Relaxed structures from a DFT study of Ta((CH3)3CN)(HN(CH3)2)(N(CH3)2)2N adsorbed on N-terminated ε-TaN(10-11)

They can include metastable forms and reference structures, such as a clean host or a free molecule. Learned potentials proposed many of the starting structures, and made any amorphous part.

A slab (C10H28N89Ta85), relaxed in rev-vdW-DF2 with the first 98 atoms held:
212
Lattice="14.9646 0 0 -5.2147 13.088 0 0 0 27.5" pbc="T T F"
N 11.251 1.442 6
N 1.955 3.312 6
N 7.623 5.182 6
N -1.673 7.051 6
N 3.996 8.921 6
N 9.664 10.791 6
N 0.368 12.661 6
Ta 7.607 0.112 6.553
Ta 13.276 1.981 6.553
Ta 3.98 3.851 6.553
Ta 9.648 5.721 6.553
Ta 0.352 7.59 6.553
Ta 6.02 9.46 6.553
Ta -3.276 11.33 6.553
N 3.023 0.073 6.961
Ta 1.599 1.541 6.961
N 8.692 1.943 6.961
Ta 7.267 3.411 6.961
N -0.604 3.812 6.961
Ta -2.029 5.281 6.961
N 5.064 5.682 6.961
Ta 3.64 7.15 6.961
N 10.732 7.552 6.961
Ta 9.308 9.02 6.961
N 1.436 9.422 6.961
Ta 0.012 10.89 6.961
N 7.105 11.291 6.961
Ta 5.68 12.76 6.961
Ta 4.886 1.101 7.369
Ta 10.555 2.971 7.369
Ta 1.259 4.841 7.369
Ta 6.927 6.711 7.369
Ta -2.369 8.58 7.369
Ta 3.3 10.45 7.369
Ta 8.968 12.32 7.369
N -0.182 1.239 7.922
N 5.487 3.109 7.922
N 11.155 4.979 7.922
N 1.859 6.848 7.922
N 7.527 8.718 7.922
N -1.769 10.588 7.922
N 3.9 12.457 7.922
N 6.716 0.673 8.447
N 12.385 2.542 8.447
N 3.089 4.412 8.447
N 8.757 6.282 8.447
N -0.539 8.151 8.447
N 5.129 10.021 8.447
N -4.167 11.891 8.447
Ta 8.741 1.212 9
Ta -0.555 3.081 9
Ta 5.113 4.951 9
Ta 10.782 6.821 9
Ta 1.486 8.69 9
Ta 7.154 10.56 9
Ta -2.142 12.43 9
Ta 12.029 0.772 9.408
N 4.157 1.173 9.408
Ta 2.733 2.641 9.408
N 9.826 3.043 9.408
Ta 8.401 4.511 9.408
N 0.529 4.912 9.408
Ta -0.895 6.381 9.408
N 6.198 6.782 9.408
Ta 4.773 8.251 9.408
N -3.098 8.652 9.408
Ta 10.442 10.12 9.408
N 2.57 10.521 9.408
Ta 1.146 11.99 9.408
N 8.239 12.391 9.408
Ta 0.352 0.332 9.816
Ta 6.02 2.201 9.816
Ta 11.689 4.071 9.816
Ta 2.393 5.941 9.816
Ta 8.061 7.811 9.816
Ta -1.235 9.68 9.816
Ta 4.433 11.55 9.816
N 10.248 0.469 10.369
N 0.952 2.339 10.369
N 6.62 4.209 10.369
N 12.289 6.078 10.369
N 2.993 7.948 10.369
N 8.661 9.818 10.369
N -0.635 11.688 10.369
N 7.85 1.772 10.894
N -1.446 3.642 10.894
N 4.223 5.512 10.894
N 9.891 7.382 10.894
N 0.595 9.251 10.894
N 6.263 11.121 10.894
N -3.033 12.991 10.894
Ta 4.206 0.442 11.447
Ta 9.875 2.312 11.447
Ta 0.579 4.181 11.447
Ta 6.247 6.051 11.447
Ta -3.049 7.921 11.447
Ta 2.619 9.79 11.447
Ta 8.288 11.66 11.447
Ta 7.505 0.001 11.855
N 14.588 0.394 11.855
Ta 13.176 1.869 11.857
N 5.299 2.272 11.865
Ta 3.88 3.737 11.85
N 10.959 4.133 11.862
Ta 9.54 5.603 11.858
N 1.663 6.005 11.861
Ta 0.25 7.474 11.853
N 7.338 7.871 11.858
Ta 5.926 9.343 11.852
N -1.959 9.743 11.858
Ta -3.372 11.214 11.851
N 3.711 11.62 11.858
Ta 1.488 1.428 12.266
Ta 7.153 3.318 12.272
Ta 12.815 5.162 12.266
Ta 3.524 7.037 12.268
Ta 9.194 8.914 12.26
Ta -0.102 10.778 12.268
Ta 5.581 12.662 12.271
N 11.396 1.582 12.821
N 2.094 3.443 12.794
N 7.75 5.31 12.804
N -1.536 7.183 12.8
N 4.136 9.051 12.795
N 9.804 10.927 12.791
N 0.501 12.794 12.8
N 3.306 0.96 13.336
N 8.96 2.809 13.315
N -0.328 4.698 13.34
N 5.343 6.568 13.338
N 11.011 8.461 13.313
N 1.718 10.309 13.338
N 7.388 12.183 13.371
Ta 5.377 1.617 13.943
Ta 11.04 3.414 13.949
Ta 1.736 5.338 13.936
Ta 7.432 7.189 13.928
Ta -1.877 9.081 13.935
Ta 3.792 10.956 13.927
Ta 9.461 12.816 13.928
Ta 10.596 6.677 14.221
Ta 8.539 1.013 14.26
N 0.769 1.545 14.321
Ta -0.726 2.891 14.251
N 6.428 3.436 14.327
Ta 4.92 4.774 14.27
N 12.069 5.279 14.299
N 2.798 7.16 14.322
Ta 1.301 8.51 14.275
N 8.488 9.014 14.319
Ta 6.982 10.358 14.258
N -0.826 10.901 14.325
Ta -2.322 12.253 14.276
N 4.826 12.77 14.272
Ta 2.658 2.609 14.594
Ta -0.997 6.341 14.618
Ta 4.698 8.215 14.594
Ta 10.367 10.089 14.592
Ta 1.072 11.96 14.59
Ta 11.946 0.678 14.711
Ta 8.37 4.383 14.691
N 8.883 6.303 15.13
N 5.226 10.042 15.148
N 6.79 0.697 15.173
N 12.519 2.583 15.247
N 3.171 4.436 15.164
N -0.451 8.174 15.157
N -4.079 11.918 15.16
N 9.853 3.498 15.679
H 11.289 5.345 16.316
H -1.302 4.971 16.626
H 9.243 0.317 16.844
N 11.365 0.536 16.81
H 4.934 11.863 16.876
H -0.573 2.777 17.016
H -1.864 6.671 17.091
H 13.465 0.314 17.201
Ta 11.205 2.793 17.2
C 4.93 12.907 17.232
H 7.409 2.76 17.305
N 11.634 5.123 17.261
C -1.934 5.584 17.312
H 7.292 11.909 17.359
C 7.286 13 17.541
H 7.849 4.418 17.835
H 9.758 5.673 18.039
C -0.725 2.716 18.105
H 10.989 6.972 18.115
C 7.555 3.413 18.181
C 10.815 5.887 18.227
H -1.514 5.42 18.313
H 4.864 12.921 18.331
N 9.892 2.754 18.432
H -0.229 1.788 18.458
N 12.83 2.715 18.455
H 12.404 0.094 18.626
H -0.174 3.56 18.569
H 7.949 0.78 18.711
H 6.586 3.504 18.698
C 8.624 2.822 19.123
H 11.078 5.574 19.246
C 8.164 1.423 19.575
C 12.719 2.673 19.909
H 9.05 4.737 20.102
H 8.938 0.943 20.192
H 7.244 1.506 20.174
H 11.668 2.629 20.211
H 13.248 1.788 20.32
H 13.193 3.562 20.378
C 8.764 3.712 20.374
H 7.81 3.755 20.92
H 9.53 3.306 21.051

A slab (C10H28N89Ta85), relaxed in rev-vdW-DF2 with the first 98 atoms held:
212
Lattice="14.9646 0 0 -5.2147 13.088 0 0 0 27.5" pbc="T T F"
N 11.251 1.442 6
N 1.955 3.312 6
N 7.623 5.182 6
N -1.673 7.051 6
N 3.996 8.921 6
N 9.664 10.791 6
N 0.368 12.661 6
Ta 7.607 0.112 6.553
Ta 13.276 1.981 6.553
Ta 3.98 3.851 6.553
Ta 9.648 5.721 6.553
Ta 0.352 7.59 6.553
Ta 6.02 9.46 6.553
Ta -3.276 11.33 6.553
N 3.023 0.073 6.961
Ta 1.599 1.541 6.961
N 8.692 1.943 6.961
Ta 7.267 3.411 6.961
N -0.604 3.812 6.961
Ta -2.029 5.281 6.961
N 5.064 5.682 6.961
Ta 3.64 7.15 6.961
N 10.732 7.552 6.961
Ta 9.308 9.02 6.961
N 1.436 9.422 6.961
Ta 0.012 10.89 6.961
N 7.105 11.291 6.961
Ta 5.68 12.76 6.961
Ta 4.886 1.101 7.369
Ta 10.555 2.971 7.369
Ta 1.259 4.841 7.369
Ta 6.927 6.711 7.369
Ta -2.369 8.58 7.369
Ta 3.3 10.45 7.369
Ta 8.968 12.32 7.369
N -0.182 1.239 7.922
N 5.487 3.109 7.922
N 11.155 4.979 7.922
N 1.859 6.848 7.922
N 7.527 8.718 7.922
N -1.769 10.588 7.922
N 3.9 12.457 7.922
N 6.716 0.673 8.447
N 12.385 2.542 8.447
N 3.089 4.412 8.447
N 8.757 6.282 8.447
N -0.539 8.151 8.447
N 5.129 10.021 8.447
N -4.167 11.891 8.447
Ta 8.741 1.212 9
Ta -0.555 3.081 9
Ta 5.113 4.951 9
Ta 10.782 6.821 9
Ta 1.486 8.69 9
Ta 7.154 10.56 9
Ta -2.142 12.43 9
Ta 12.029 0.772 9.408
N 4.157 1.173 9.408
Ta 2.733 2.641 9.408
N 9.826 3.043 9.408
Ta 8.401 4.511 9.408
N 0.529 4.912 9.408
Ta -0.895 6.381 9.408
N 6.198 6.782 9.408
Ta 4.773 8.251 9.408
N -3.098 8.652 9.408
Ta 10.442 10.12 9.408
N 2.57 10.521 9.408
Ta 1.146 11.99 9.408
N 8.239 12.391 9.408
Ta 0.352 0.332 9.816
Ta 6.02 2.201 9.816
Ta 11.689 4.071 9.816
Ta 2.393 5.941 9.816
Ta 8.061 7.811 9.816
Ta -1.235 9.68 9.816
Ta 4.433 11.55 9.816
N 10.248 0.469 10.369
N 0.952 2.339 10.369
N 6.62 4.209 10.369
N 12.289 6.078 10.369
N 2.993 7.948 10.369
N 8.661 9.818 10.369
N -0.635 11.688 10.369
N 7.85 1.772 10.894
N -1.446 3.642 10.894
N 4.223 5.512 10.894
N 9.891 7.382 10.894
N 0.595 9.251 10.894
N 6.263 11.121 10.894
N -3.033 12.991 10.894
Ta 4.206 0.442 11.447
Ta 9.875 2.312 11.447
Ta 0.579 4.181 11.447
Ta 6.247 6.051 11.447
Ta -3.049 7.921 11.447
Ta 2.619 9.79 11.447
Ta 8.288 11.66 11.447
Ta 3.876 3.736 11.845
Ta 0.263 7.474 11.842
Ta 5.917 9.344 11.845
N -1.963 9.742 11.845
N 14.594 0.394 11.857
Ta 13.179 1.866 11.852
N 5.296 2.271 11.86
N 10.953 4.136 11.872
Ta 9.539 5.609 11.863
N 1.67 5.999 11.855
N 7.337 7.88 11.853
Ta -3.379 11.213 11.855
N 3.711 11.611 11.854
Ta 2.3 13.085 11.852
Ta 1.485 1.428 12.264
Ta 7.156 3.313 12.28
Ta 12.827 5.167 12.26
Ta 3.524 7.039 12.261
Ta 9.196 8.909 12.275
Ta -0.1 10.781 12.261
Ta 5.573 12.649 12.266
N 11.393 1.578 12.809
N 2.091 3.442 12.794
N 7.744 5.312 12.806
N -1.518 7.187 12.779
N 4.132 9.055 12.789
N 9.8 10.924 12.797
N 0.505 12.795 12.792
N 3.303 0.958 13.334
N -0.319 4.708 13.329
N 5.333 6.577 13.318
N 1.718 10.314 13.331
N 7.388 12.173 13.321
N 8.97 2.839 13.42
N 11.02 8.403 13.39
Ta 5.359 1.612 13.928
Ta 1.736 5.341 13.93
Ta 7.394 7.225 13.926
Ta -1.859 9.091 13.901
Ta 3.793 10.95 13.937
Ta 9.469 12.816 13.929
Ta 11.053 3.462 14.002
Ta 8.546 0.981 14.247
Ta 4.891 4.788 14.243
N 0.767 1.544 14.319
Ta -0.724 2.904 14.263
N 6.369 3.423 14.293
N 12.153 5.288 14.286
Ta 10.614 6.61 14.346
N 2.804 7.157 14.325
Ta 1.315 8.515 14.258
N 8.453 9.056 14.308
Ta 6.958 10.388 14.272
N -0.817 10.91 14.315
Ta -2.323 12.249 14.269
N 4.86 12.757 14.323
Ta 11.997 0.709 14.595
Ta 2.648 2.605 14.594
Ta -0.968 6.355 14.592
Ta 4.687 8.22 14.589
Ta 10.392 10.079 14.606
Ta 1.073 11.953 14.582
Ta 8.209 4.449 14.709
N 6.794 0.692 15.145
N -0.442 8.201 15.137
N 12.528 2.525 15.174
N 3.155 4.434 15.163
N 8.726 6.386 15.219
N 5.209 10.039 15.17
N -4.067 11.913 15.162
N 10.051 4.101 15.664
H 11.357 9.019 16.352
N 11.011 6.94 16.638
H 9.577 8.486 16.583
H -2.249 5.693 16.842
H -1.889 7.485 16.809
H 5.529 4.293 16.924
N 7.654 4.325 16.924
C 10.62 8.324 16.897
H 6.834 2.356 17.039
H 6.253 5.923 16.974
H 8.62 2.436 17.121
Ta 9.619 5.322 17.135
H 7.22 7.816 17.14
C -2.592 6.702 17.152
C 6.368 4.893 17.331
C 7.689 2.932 17.429
H 12.031 2.528 17.783
H 10.719 8.612 17.96
C 7.568 7.975 18.172
H 8.193 8.877 18.188
H -2.575 6.7 18.256
H 10.516 1.794 18.364
H 6.241 4.858 18.437
H 7.653 2.927 18.534
N 10.417 4.499 18.539
N 8.365 6.814 18.642
C 11.439 2.303 18.683
H 6.7 8.157 18.828
H 7.691 6.074 18.871
H 13.09 4.434 19.097
H 12.01 1.615 19.327
C 11.099 3.605 19.436
H 9.831 7.89 19.729
C 12.404 4.253 19.937
C 9.052 7.139 19.914
H 9.247 2.843 20.299
H 9.526 6.232 20.303
H 12.194 5.214 20.432
C 10.195 3.282 20.641
H 12.913 3.596 20.659
H 8.344 7.552 20.655
H 9.968 4.193 21.217
H 10.686 2.565 21.316

A slab (C10H28N89Ta85), relaxed in rev-vdW-DF2 with the first 98 atoms held:
212
Lattice="14.9646 0 0 -5.2147 13.088 0 0 0 27.5" pbc="T T F"
N 11.251 1.442 6
N 1.955 3.312 6
N 7.623 5.182 6
N -1.673 7.051 6
N 3.996 8.921 6
N 9.664 10.791 6
N 0.368 12.661 6
Ta 7.607 0.112 6.553
Ta 13.276 1.981 6.553
Ta 3.98 3.851 6.553
Ta 9.648 5.721 6.553
Ta 0.352 7.59 6.553
Ta 6.02 9.46 6.553
Ta -3.276 11.33 6.553
N 3.023 0.073 6.961
Ta 1.599 1.541 6.961
N 8.692 1.943 6.961
Ta 7.267 3.411 6.961
N -0.604 3.812 6.961
Ta -2.029 5.281 6.961
N 5.064 5.682 6.961
Ta 3.64 7.15 6.961
N 10.732 7.552 6.961
Ta 9.308 9.02 6.961
N 1.436 9.422 6.961
Ta 0.012 10.89 6.961
N 7.105 11.291 6.961
Ta 5.68 12.76 6.961
Ta 4.886 1.101 7.369
Ta 10.555 2.971 7.369
Ta 1.259 4.841 7.369
Ta 6.927 6.711 7.369
Ta -2.369 8.58 7.369
Ta 3.3 10.45 7.369
Ta 8.968 12.32 7.369
N -0.182 1.239 7.922
N 5.487 3.109 7.922
N 11.155 4.979 7.922
N 1.859 6.848 7.922
N 7.527 8.718 7.922
N -1.769 10.588 7.922
N 3.9 12.457 7.922
N 6.716 0.673 8.447
N 12.385 2.542 8.447
N 3.089 4.412 8.447
N 8.757 6.282 8.447
N -0.539 8.151 8.447
N 5.129 10.021 8.447
N -4.167 11.891 8.447
Ta 8.741 1.212 9
Ta -0.555 3.081 9
Ta 5.113 4.951 9
Ta 10.782 6.821 9
Ta 1.486 8.69 9
Ta 7.154 10.56 9
Ta -2.142 12.43 9
Ta 12.029 0.772 9.408
N 4.157 1.173 9.408
Ta 2.733 2.641 9.408
N 9.826 3.043 9.408
Ta 8.401 4.511 9.408
N 0.529 4.912 9.408
Ta -0.895 6.381 9.408
N 6.198 6.782 9.408
Ta 4.773 8.251 9.408
N -3.098 8.652 9.408
Ta 10.442 10.12 9.408
N 2.57 10.521 9.408
Ta 1.146 11.99 9.408
N 8.239 12.391 9.408
Ta 0.352 0.332 9.816
Ta 6.02 2.201 9.816
Ta 11.689 4.071 9.816
Ta 2.393 5.941 9.816
Ta 8.061 7.811 9.816
Ta -1.235 9.68 9.816
Ta 4.433 11.55 9.816
N 10.248 0.469 10.369
N 0.952 2.339 10.369
N 6.62 4.209 10.369
N 12.289 6.078 10.369
N 2.993 7.948 10.369
N 8.661 9.818 10.369
N -0.635 11.688 10.369
N 7.85 1.772 10.894
N -1.446 3.642 10.894
N 4.223 5.512 10.894
N 9.891 7.382 10.894
N 0.595 9.251 10.894
N 6.263 11.121 10.894
N -3.033 12.991 10.894
Ta 4.206 0.442 11.447
Ta 9.875 2.312 11.447
Ta 0.579 4.181 11.447
Ta 6.247 6.051 11.447
Ta -3.049 7.921 11.447
Ta 2.619 9.79 11.447
Ta 8.288 11.66 11.447
N 14.593 0.394 11.858
Ta 13.179 1.866 11.851
N 5.298 2.271 11.858
Ta 3.877 3.74 11.855
N 10.96 4.134 11.855
Ta 9.549 5.609 11.857
N 1.671 6.011 11.865
Ta 0.252 7.476 11.85
N 7.331 7.872 11.862
Ta 5.913 9.342 11.858
N -1.964 9.744 11.861
Ta -3.378 11.214 11.853
N 3.711 11.611 11.858
Ta 2.298 13.082 11.852
Ta 1.485 1.43 12.268
Ta 7.168 3.314 12.272
Ta 12.825 5.167 12.266
Ta 3.526 7.057 12.272
Ta 9.188 8.902 12.266
Ta -0.103 10.777 12.268
Ta 5.567 12.653 12.26
N 11.391 1.578 12.791
N 2.088 3.446 12.8
N 7.768 5.321 12.821
N -1.534 7.183 12.794
N 4.122 9.05 12.804
N 9.801 10.923 12.8
N 0.509 12.79 12.795
N 3.305 0.961 13.338
N -0.321 4.7 13.336
N 5.332 6.548 13.315
N 11.009 8.438 13.34
N 1.715 10.307 13.338
N 7.383 12.201 13.313
N 8.975 2.834 13.371
Ta 5.379 1.607 13.927
Ta 11.048 3.467 13.928
Ta 1.749 5.356 13.943
Ta 7.412 7.154 13.949
Ta -1.891 9.078 13.936
Ta 3.805 10.928 13.928
Ta 9.459 12.821 13.935
Ta 6.968 10.416 14.221
Ta 8.569 1.009 14.258
N 0.761 1.552 14.325
Ta -0.735 2.904 14.276
N 6.413 3.422 14.272
Ta 4.912 4.753 14.26
N 12.106 5.285 14.321
Ta 10.611 6.631 14.251
N 2.8 7.176 14.327
Ta 1.292 8.514 14.27
N 8.442 9.018 14.299
N -0.829 10.899 14.322
Ta -2.327 12.249 14.275
N 4.86 12.753 14.319
Ta 11.954 0.741 14.592
Ta 2.659 2.611 14.59
Ta -0.969 6.349 14.594
Ta 10.341 10.081 14.618
Ta 1.071 11.954 14.594
Ta 8.318 4.418 14.711
Ta 4.743 8.123 14.691
N 6.813 0.694 15.148
N 5.255 10.043 15.13
N 12.473 2.57 15.16
N 3.163 4.436 15.173
N 8.891 6.322 15.247
N -0.457 8.176 15.164
N -4.079 11.914 15.157
N 6.225 7.237 15.68
H 7.663 9.084 16.314
H 10.036 8.715 16.631
H 5.616 4.059 16.845
N 7.737 4.277 16.811
H 6.52 2.516 16.876
H 10.764 6.519 17.015
H 9.471 10.413 17.094
C 6.517 3.559 17.233
H 9.837 4.054 17.202
Ta 7.578 6.533 17.2
H 3.782 6.481 17.308
N 8.006 8.864 17.261
C 9.401 9.326 17.315
H 8.879 2.562 17.36
C 8.873 3.652 17.542
H 4.214 8.145 17.826
H 6.126 9.413 18.03
C 10.612 6.458 18.105
H 7.355 10.714 18.107
C 3.925 7.141 18.179
C 7.182 9.629 18.222
H 6.452 3.574 18.332
H 9.819 9.163 18.317
N 6.265 6.495 18.433
H 11.11 5.531 18.458
N 9.202 6.455 18.455
H 8.776 3.834 18.627
H 11.162 7.303 18.568
H 4.333 4.514 18.73
H 2.956 7.232 18.696
C 4.997 6.563 19.125
H 7.442 9.319 19.242
C 4.545 5.165 19.588
C 9.093 6.414 19.91
H 5.411 8.488 20.087
H 5.323 4.694 20.208
H 3.626 5.247 20.188
H 8.042 6.368 20.212
H 9.624 5.531 20.32
H 9.563 7.305 20.378
C 5.134 7.463 20.368
H 4.181 7.504 20.916
H 5.905 7.068 21.047

A slab (C10H28N89Ta85), relaxed in rev-vdW-DF2 with the first 98 atoms held:
212
Lattice="14.9646 0 0 -5.2147 13.088 0 0 0 27.5" pbc="T T F"
N 11.251 1.442 6
N 1.955 3.312 6
N 7.623 5.182 6
N -1.673 7.051 6
N 3.996 8.921 6
N 9.664 10.791 6
N 0.368 12.661 6
Ta 7.607 0.112 6.553
Ta 13.276 1.981 6.553
Ta 3.98 3.851 6.553
Ta 9.648 5.721 6.553
Ta 0.352 7.59 6.553
Ta 6.02 9.46 6.553
Ta -3.276 11.33 6.553
N 3.023 0.073 6.961
Ta 1.599 1.541 6.961
N 8.692 1.943 6.961
Ta 7.267 3.411 6.961
N -0.604 3.812 6.961
Ta -2.029 5.281 6.961
N 5.064 5.682 6.961
Ta 3.64 7.15 6.961
N 10.732 7.552 6.961
Ta 9.308 9.02 6.961
N 1.436 9.422 6.961
Ta 0.012 10.89 6.961
N 7.105 11.291 6.961
Ta 5.68 12.76 6.961
Ta 4.886 1.101 7.369
Ta 10.555 2.971 7.369
Ta 1.259 4.841 7.369
Ta 6.927 6.711 7.369
Ta -2.369 8.58 7.369
Ta 3.3 10.45 7.369
Ta 8.968 12.32 7.369
N -0.182 1.239 7.922
N 5.487 3.109 7.922
N 11.155 4.979 7.922
N 1.859 6.848 7.922
N 7.527 8.718 7.922
N -1.769 10.588 7.922
N 3.9 12.457 7.922
N 6.716 0.673 8.447
N 12.385 2.542 8.447
N 3.089 4.412 8.447
N 8.757 6.282 8.447
N -0.539 8.151 8.447
N 5.129 10.021 8.447
N -4.167 11.891 8.447
Ta 8.741 1.212 9
Ta -0.555 3.081 9
Ta 5.113 4.951 9
Ta 10.782 6.821 9
Ta 1.486 8.69 9
Ta 7.154 10.56 9
Ta -2.142 12.43 9
Ta 12.029 0.772 9.408
N 4.157 1.173 9.408
Ta 2.733 2.641 9.408
N 9.826 3.043 9.408
Ta 8.401 4.511 9.408
N 0.529 4.912 9.408
Ta -0.895 6.381 9.408
N 6.198 6.782 9.408
Ta 4.773 8.251 9.408
N -3.098 8.652 9.408
Ta 10.442 10.12 9.408
N 2.57 10.521 9.408
Ta 1.146 11.99 9.408
N 8.239 12.391 9.408
Ta 0.352 0.332 9.816
Ta 6.02 2.201 9.816
Ta 11.689 4.071 9.816
Ta 2.393 5.941 9.816
Ta 8.061 7.811 9.816
Ta -1.235 9.68 9.816
Ta 4.433 11.55 9.816
N 10.248 0.469 10.369
N 0.952 2.339 10.369
N 6.62 4.209 10.369
N 12.289 6.078 10.369
N 2.993 7.948 10.369
N 8.661 9.818 10.369
N -0.635 11.688 10.369
N 7.85 1.772 10.894
N -1.446 3.642 10.894
N 4.223 5.512 10.894
N 9.891 7.382 10.894
N 0.595 9.251 10.894
N 6.263 11.121 10.894
N -3.033 12.991 10.894
Ta 4.206 0.442 11.447
Ta 9.875 2.312 11.447
Ta 0.579 4.181 11.447
Ta 6.247 6.051 11.447
Ta -3.049 7.921 11.447
Ta 2.619 9.79 11.447
Ta 8.288 11.66 11.447
N 10.959 4.133 11.843
Ta 0.252 7.476 11.849
N 14.593 0.394 11.859
Ta 13.181 1.866 11.851
N 5.301 2.271 11.856
Ta 3.881 3.739 11.855
Ta 9.551 5.612 11.86
N 1.67 6.011 11.863
N 7.333 7.874 11.86
Ta 5.916 9.343 11.86
N -1.964 9.743 11.86
Ta -3.377 11.214 11.852
N 3.711 11.609 11.856
Ta 2.298 13.082 11.853
Ta 1.484 1.43 12.268
Ta 7.17 3.313 12.282
Ta 12.827 5.167 12.265
Ta 3.525 7.054 12.268
Ta 9.19 8.907 12.264
Ta -0.103 10.777 12.267
Ta 5.568 12.647 12.26
N 11.391 1.575 12.786
N 2.09 3.445 12.799
N 7.769 5.32 12.83
N -1.534 7.182 12.795
N 4.124 9.048 12.804
N 9.8 10.927 12.796
N 0.505 12.791 12.794
N 3.302 0.96 13.338
N -0.321 4.697 13.337
N 5.331 6.552 13.321
N 11.011 8.443 13.341
N 1.713 10.31 13.334
N 7.38 12.184 13.322
N 8.985 2.826 13.406
Ta 5.373 1.602 13.924
Ta 11.074 3.461 13.902
Ta 1.745 5.351 13.94
Ta 7.425 7.17 13.945
Ta -1.888 9.076 13.936
Ta 3.802 10.929 13.929
Ta 9.46 12.818 13.936
Ta 10.616 6.634 14.249
Ta 8.559 0.996 14.253
N 0.762 1.55 14.326
Ta -0.729 2.905 14.278
N 6.409 3.411 14.288
Ta 4.916 4.752 14.254
N 12.107 5.28 14.322
N 2.79 7.17 14.312
Ta 1.291 8.518 14.266
N 8.449 9.023 14.286
Ta 6.97 10.401 14.251
N -0.829 10.897 14.323
Ta -2.328 12.246 14.27
N 4.861 12.753 14.318
Ta 11.953 0.737 14.588
Ta 2.658 2.613 14.59
Ta -0.972 6.35 14.597
Ta 10.339 10.079 14.62
Ta 1.067 11.955 14.592
Ta 8.295 4.446 14.71
Ta 4.699 8.137 14.683
N 5.234 10.043 15.133
N 6.801 0.698 15.155
N 12.465 2.574 15.158
N 3.167 4.439 15.173
N -0.453 8.176 15.165
N -4.078 11.913 15.152
N 8.913 6.345 15.261
N 6.218 7.257 15.652
H 9.609 3.723 16.14
H 9.659 9.888 16.656
N 7.666 4.49 16.848
H 10.203 8.129 16.819
H 6.612 2.624 16.894
H 3.716 6.991 16.877
H 5.593 4.084 16.955
C 8.956 3.859 17.103
Ta 7.4 6.724 17.168
C 6.539 3.646 17.302
C 9.612 8.929 17.29
H 7.609 10.581 17.393
H 8.86 2.838 17.5
H 4.276 8.608 17.489
N 8.253 8.569 17.511
H 9.651 4.454 17.713
C 3.824 7.64 17.767
H 2.804 7.835 18.134
C 7.518 9.699 18.063
H 3.927 4.958 18.222
H 10.152 9.269 18.201
H 6.454 9.463 18.159
N 6.021 6.741 18.332
H 6.497 3.608 18.401
C 4.68 6.918 18.831
C 4.031 5.556 19.14
H 9.799 5.964 19.086
H 7.913 10.005 19.056
N 8.818 6.175 19.306
H 8.363 4.102 19.497
H 3.027 5.695 19.569
H 9.386 8.174 19.746
H 4.642 4.992 19.861
H 5.173 8.747 19.925
C 8.263 5.034 20.062
C 4.719 7.764 20.117
H 7.195 5.229 20.228
C 8.819 7.356 20.196
H 7.782 7.683 20.339
H 3.703 7.922 20.512
H 5.314 7.253 20.89
H 8.767 4.91 21.036
H 9.26 7.11 21.178
